Relaxed point defects in AgGaLiAlS4 (I-4)

Each is one defect in a periodic cell, named by the atoms that it adds and removes. Nearby atoms may have rearranged, and its site needn't be the most stable one. Unless it was free, the lattice is the bulk crystal's, which may come from another functional.

P in place of one S atom (Ag6Al6Ga6Li6PS23, charge +3), relaxed in HSE06:
48
Lattice="-8.505 2.835 -5.1332 -2.835 8.505 5.1332 2.835 8.505 -5.1332" pbc="T T T"
Li -5.612 8.513 -7.912
Al -2.726 11.053 -7.617
Li -5.879 14.38 -7.591
S -7.144 7.167 -6.639
S -7.005 12.56 -6.568
S -4.369 10.037 -6.539
Ga -5.702 11.323 -5.198
Ga -5.934 6.189 -5.115
Ag -2.873 8.584 -5.121
Ag -2.854 14.187 -5.06
Ga -5.632 16.959 -5.136
P -6.461 3.984 -4.374
S 1.213 7.082 -3.851
S -6.83 15.485 -3.865
S -4.484 7.14 -3.753
S -6.907 10.038 -3.761
S -1.225 9.98 -3.83
S -4.348 12.562 -3.797
Al -5.102 14.444 -3.015
Li -2.866 5.675 -2.563
Al -0.023 8.52 -2.605
Li -8.615 11.263 -2.637
Al -0.044 14.197 -2.551
Al -5.67 8.621 -2.517
Li -2.741 11.273 -2.496
Li -2.691 16.988 -2.372
S -4.287 4.037 -1.398
S -7.099 7.282 -1.383
S -1.508 7.334 -1.393
S -9.885 9.734 -1.258
S -4.221 9.799 -1.284
S -1.428 12.924 -1.328
S -4.223 15.416 -1.27
S -1.34 1.708 -1.202
S -7.75 12.608 -0.564
Ag -0.014 11.228 -0.063
Ga -2.867 2.916 0.034
Ag -0.058 5.849 0.035
Ga -2.836 8.534 0.017
Ga -2.814 14.127 -0.018
Ag -5.656 11.279 0.132
S -1.627 4.323 1.315
S -4.105 12.818 1.329
S -4.073 7.157 1.367
S -7.171 9.667 1.42
S -1.611 9.911 1.388
Al -2.844 11.397 2.53
Ag -2.832 8.489 5.094

P in place of one S atom (Ag6Al6Ga6Li6PS23, charge +2, atomic moments summing to 0.6 μB), relaxed in HSE06:
48
Lattice="-8.505 2.835 -5.1332 -2.835 8.505 5.1332 2.835 8.505 -5.1332" pbc="T T T"
Li -5.602 8.516 -7.87
Li -5.8 14.327 -7.66
Al -2.72 11.149 -7.647
S -7.124 7.132 -6.609
S -7.006 12.568 -6.566
S -4.339 10.077 -6.54
Ga -5.707 11.313 -5.201
Ga -5.905 6.131 -5.071
Ag -2.85 8.613 -5.129
Ag -2.892 14.173 -5.044
P -6.494 3.985 -4.301
S -6.829 15.503 -3.881
S 1.216 7.069 -3.825
S -4.458 7.18 -3.759
S -6.909 10.036 -3.755
S -1.201 9.976 -3.816
S -4.371 12.557 -3.772
Al -5.103 14.464 -3.026
Li -2.873 5.682 -2.579
Al -0.016 8.506 -2.593
Li -8.607 11.305 -2.585
Al -0.025 14.177 -2.565
Al -5.666 8.616 -2.516
Li -2.74 11.266 -2.498
Li -2.702 16.982 -2.414
S -4.264 4.066 -1.357
S -7.092 7.273 -1.378
S -1.508 7.334 -1.378
S -1.396 1.686 -1.272
S -9.901 9.713 -1.313
S -4.233 9.813 -1.283
S -1.435 12.926 -1.337
S -4.217 15.418 -1.276
S -7.793 12.595 -0.6
Ag -0.019 11.237 -0.061
Ga -2.849 2.9 0.011
Ag -0.049 5.826 0.024
Ga -8.484 8.484 -0.041
Ga -2.852 8.541 0.014
Ga -2.809 14.133 -0.005
Ag -5.693 11.277 0.158
S -1.612 4.291 1.314
S -4.091 12.818 1.335
S -4.068 7.129 1.352
S -7.21 9.667 1.432
S -1.617 9.91 1.374
Al -2.848 11.39 2.544
Ag -2.846 8.505 5.117

P in place of one S atom (Ag6Al6Ga6Li6PS23, charge +1), relaxed in HSE06:
48
Lattice="-8.505 2.835 -5.1332 -2.835 8.505 5.1332 2.835 8.505 -5.1332" pbc="T T T"
Li -5.702 8.479 -7.625
Li -5.834 14.329 -7.434
Al -2.922 11.397 -7.251
S -7.05 6.822 -6.41
S -7.01 12.523 -6.436
S -4.293 10.002 -6.254
Ga -5.573 5.575 -5.176
Ag 2.768 8.522 -5.166
Ag -2.888 14.186 -5.168
Ag -8.484 8.482 -5.123
Ag -8.449 14.206 -5.123
Ga -5.697 11.316 -5.018
Ga 0.041 11.27 -5.048
Ag -2.797 8.36 -4.935
P -6.525 3.671 -4.137
S 1.252 7.027 -3.771
S -4.408 12.732 -3.787
S -6.871 15.733 -3.783
S -4.494 6.959 -3.697
S -6.94 9.945 -3.726
S -1.196 9.914 -3.723
Al -5.678 8.504 -2.556
Li -2.839 11.311 -2.55
Li -8.519 11.396 -2.601
Al -0.073 14.116 -2.637
Al -5.581 14.267 -2.634
Li -2.805 5.663 -2.532
Al 0.037 8.462 -2.528
Li -2.621 16.852 -2.461
S -10.002 9.758 -1.522
S -7.034 13.018 -1.5
S -1.486 1.607 -1.383
S -1.472 12.919 -1.35
S -1.429 7.259 -1.321
S -7.151 7.386 -1.259
S -4.225 9.717 -1.333
S -4.173 15.454 -1.333
S -4.144 4.068 -1.215
Ga -8.691 8.62 -0.112
Ag -5.565 11.46 -0.125
Ga -2.804 8.513 -0.011
Ga -2.812 14.172 0.004
S -7.826 10.575 0.963
S -4.062 7.091 1.26
S -1.603 9.918 1.319
S -1.585 4.186 1.367
S -4.042 12.814 1.366
Al -2.82 11.339 2.566

P in place of one S atom (Ag6Al6Ga6Li6PS23, atomic moments summing to 0.5 μB), relaxed in HSE06:
48
Lattice="-8.505 2.835 -5.1332 -2.835 8.505 5.1332 2.835 8.505 -5.1332" pbc="T T T"
Li -5.642 8.515 -7.715
Al -2.807 11.293 -7.677
Li -5.803 14.18 -7.67
S -7.023 6.927 -6.524
S -4.271 10.076 -6.444
S -7.073 12.533 -6.432
Ga -5.676 5.66 -5.155
Ag -8.474 8.495 -5.141
Ag -2.811 8.486 -5.087
Ag 2.804 8.536 -5.089
Ga -5.651 11.316 -5.121
Ga -0.003 11.363 -5.1
Ag -8.506 14.176 -5.099
P -6.939 4.266 -3.812
S -4.449 7.039 -3.782
S 1.209 7.045 -3.772
S -6.883 9.947 -3.774
S -1.21 9.962 -3.761
S -4.427 12.715 -3.789
S -6.871 15.626 -3.795
Li -2.85 5.661 -2.567
Al -5.663 8.487 -2.565
Li -8.485 11.349 -2.568
Li -2.835 11.335 -2.551
Al -5.652 14.17 -2.574
Al -0.011 8.491 -2.54
Al -0.002 14.202 -2.53
Li -2.811 17.008 -2.528
S -7.143 7.258 -1.372
S -7.107 12.955 -1.374
S -1.442 1.653 -1.319
S -4.215 4.056 -1.324
S -1.47 7.272 -1.329
S -4.222 9.72 -1.334
S -9.891 9.774 -1.283
S -1.446 12.957 -1.326
S -4.209 15.397 -1.34
Ag -5.665 5.689 0.009
Ga -8.48 8.497 0.007
Ga -2.839 8.509 0.013
Ag -5.69 11.342 -0.007
Ga -2.846 14.169 0.007
S -4.07 12.788 1.337
S -1.619 4.26 1.361
S -4.059 7.133 1.372
S -7.242 9.847 1.358
S -1.617 9.884 1.363
Al -2.823 11.368 2.568

P in place of one S atom (Ag6Al6Ga6Li6PS23, charge -1), relaxed in HSE06:
48
Lattice="-8.505 2.835 -5.1332 -2.835 8.505 5.1332 2.835 8.505 -5.1332" pbc="T T T"
Li -5.648 8.526 -7.727
Li -5.732 14.205 -7.616
S -7.024 6.913 -6.546
S -4.27 10.076 -6.448
S -7.082 12.531 -6.428
Ag -8.465 8.473 -5.155
Ag -8.425 2.891 -5.068
Ga -5.759 5.61 -5.079
Ag -2.8 8.494 -5.1
Ga -5.653 11.304 -5.138
S -4.435 7.064 -3.812
S 1.218 7.051 -3.82
S -6.891 9.947 -3.776
S -1.189 9.954 -3.78
S -4.442 12.713 -3.798
S -6.873 15.632 -3.812
P -7.027 4.34 -3.722
Al -5.725 2.872 -2.602
Li -2.875 5.653 -2.585
Al -5.648 8.485 -2.58
Al 0.011 8.483 -2.564
Li -2.835 11.323 -2.587
Al -5.671 14.168 -2.578
Li -8.499 11.352 -2.542
S -1.457 1.597 -1.386
S -1.457 7.259 -1.356
S -9.895 9.718 -1.357
S -1.459 12.944 -1.367
S -7.127 12.982 -1.367
S -4.205 15.393 -1.365
S -4.201 4.029 -1.335
S -7.114 7.302 -1.336
S -4.216 9.729 -1.336
Ga -2.807 2.823 -0.02
Ag -5.662 5.648 -0.036
Ga -8.485 8.535 -0.005
Ga -2.825 8.5 -0.012
Ag -5.726 11.348 -0.016
Ag -0.01 11.356 0.019
Ga -2.841 14.168 -0.011
S -1.604 4.216 1.34
S -4.055 7.114 1.326
S -1.617 9.882 1.342
S -4.067 12.782 1.317
S -7.278 9.878 1.368
Li -5.666 8.496 2.543
Al -2.829 5.663 2.551
Al -2.833 11.352 2.567
